Relaxed crystal structures

PbErCuSe3 (Pnma), relaxed in r2SCAN:
{"group": "Pnma", "cell": {"a": 10.524, "b": 4.029, "c": 13.525}, "sites": [["Pb", "4c", 0.2248, 0.25, 0.004], ["Er", "4c", 0.4805, 0.25, 0.2438], ["Cu", "4c", 0.2633, 0.25, 0.7206], ["Se", "4c", 0.0851, 0.25, 0.6077], ["Se", "4c", 0.2338, 0.25, 0.3287], ["Se", "4c", 0.4536, 0.25, 0.6156]]}

SrPrCuSe3 (Pnma), relaxed in r2SCAN:
{"group": "Pnma", "cell": {"a": 11.088, "b": 4.167, "c": 13.565}, "sites": [["Sr", "4c", 0.2125, 0.25, 0.0012], ["Pr", "4c", 0.48, 0.25, 0.7648], ["Cu", "4c", 0.2684, 0.25, 0.2769], ["Se", "4c", 0.1068, 0.25, 0.3997], ["Se", "4c", 0.2367, 0.25, 0.6712], ["Se", "4c", 0.4493, 0.25, 0.383]]}

SrLaCuSe3 (Pnma), relaxed in r2SCAN:
{"group": "Pnma", "cell": {"a": 11.281, "b": 4.208, "c": 13.471}, "sites": [["Sr", "4c", 0.2065, 0.25, 0.0026], ["La", "4c", 0.4822, 0.25, 0.7707], ["Cu", "4c", 0.2678, 0.25, 0.279], ["Se", "4c", 0.1117, 0.25, 0.4044], ["Se", "4c", 0.2413, 0.25, 0.6744], ["Se", "4c", 0.4494, 0.25, 0.3806]]}
